Relaxed structures from a DFT study of one In atom on free-standing graphene with a six-atom hole (one ring) whose 6 rim atoms are replaced by O

They can include metastable forms and reference structures, such as a clean host or a free molecule. Learned potentials proposed many of the starting structures, and made any amorphous part.

A slab (C60InO6, net moment 0.7 μB), relaxed in r2SCAN+rVV10:
67
Lattice="14.7285 0 0 -7.3642 12.7552 0 0 0 14" pbc="T T F"
C 3.654 0.699 6.793
C 6.125 0.707 6.787
C 8.6 0.707 6.782
C 11.071 0.699 6.784
O 2.438 1.408 6.799
C 4.889 1.407 6.786
C 7.363 1.418 6.778
C 9.837 1.407 6.774
O 12.288 1.409 6.787
O -0.002 2.817 6.8
C 2.43 2.816 6.791
C 4.897 2.829 6.779
C 7.363 2.831 6.765
C 9.828 2.829 6.76
C 12.294 2.817 6.773
C -1.224 3.516 6.78
C 1.221 3.514 6.792
C 3.662 3.532 6.784
C 6.127 3.538 6.768
C 8.599 3.539 6.755
C 11.064 3.532 6.759
C -1.228 4.939 6.779
C 1.226 4.939 6.794
C 3.674 4.952 6.785
C 6.131 4.963 6.765
C 8.593 4.963 6.75
C 11.052 4.953 6.756
C -2.452 5.659 6.768
C -0.001 5.657 6.792
C 2.449 5.659 6.794
C 4.909 5.669 6.778
C 7.363 5.68 6.757
C 9.817 5.669 6.751
C -2.456 7.087 6.777
C -0.001 7.076 6.799
C 2.453 7.087 6.8
C 4.913 7.097 6.783
C 7.363 7.099 6.763
C 9.814 7.097 6.758
C -3.69 7.803 6.771
C -1.232 7.793 6.794
C 1.23 7.793 6.806
C 3.688 7.804 6.796
C 6.136 7.817 6.777
C 8.59 7.817 6.763
C -3.702 9.224 6.784
C -1.237 9.217 6.802
C 1.235 9.218 6.81
C 3.699 9.224 6.801
C 6.141 9.242 6.786
C 8.585 9.24 6.778
C -4.932 9.939 6.786
C -2.466 9.927 6.798
C -0.001 9.925 6.808
C 2.464 9.927 6.807
C 4.931 9.94 6.796
O 7.364 9.939 6.79
O -4.926 11.347 6.805
C -2.476 11.349 6.799
C -0.002 11.337 6.803
C 2.473 11.349 6.801
O 4.923 11.348 6.807
C -1.239 12.049 6.798
C 1.237 12.049 6.797
C -3.71 12.056 6.797
C 3.707 12.057 6.795
In 14.726 0.001 7.25
